Relaxed crystal structures

SrLaMnNbO6 (Pc), relaxed in r2SCAN:
{"group": "Pc", "cell": {"a": 5.669, "b": 5.777, "c": 9.838, "beta": 125.15}, "sites": [["Sr", "2a", 0, 0.2144, 0], ["La", "2a", 0.4802, 0.2973, 0.4974], ["Mn", "2a", 0.2412, 0.2452, 0.7496], ["Nb", "2a", 0.7427, 0.2461, 0.2502], ["O", "2a", 0.0767, 0.0545, 0.2979], ["O", "2a", 0.4313, 0.4521, 0.2142], ["O", "2a", 0.5092, 0.0399, 0.7037], ["O", "2a", 0.5772, 0.2779, 0.0114], ["O", "2a", 0.8898, 0.2261, 0.4914], ["O", "2a", 0.9953, 0.4798, 0.7968]]}

SrPrCoO4 (I4mm), relaxed in r2SCAN:
{"group": "I4mm", "cell": {"a": 3.776, "c": 12.274}, "sites": [["Sr", "2a", 0, 0, 0], ["Pr", "2a", 0, 0, 0.2794], ["Co", "2a", 0, 0, 0.6348], ["O", "2a", 0, 0, 0.4754], ["O", "2a", 0, 0, 0.7998], ["O", "4b", 0, 0.5, 0.1485]]}

SrAcCrO4 (I4mm), relaxed in r2SCAN:
{"group": "I4mm", "cell": {"a": 3.902, "c": 12.706}, "sites": [["Sr", "2a", 0, 0, 0], ["Cr", "2a", 0, 0, 0.3661], ["Ac", "2a", 0, 0, 0.7189], ["O", "2a", 0, 0, 0.1982], ["O", "2a", 0, 0, 0.5245], ["O", "4b", 0, 0.5, 0.3592]]}
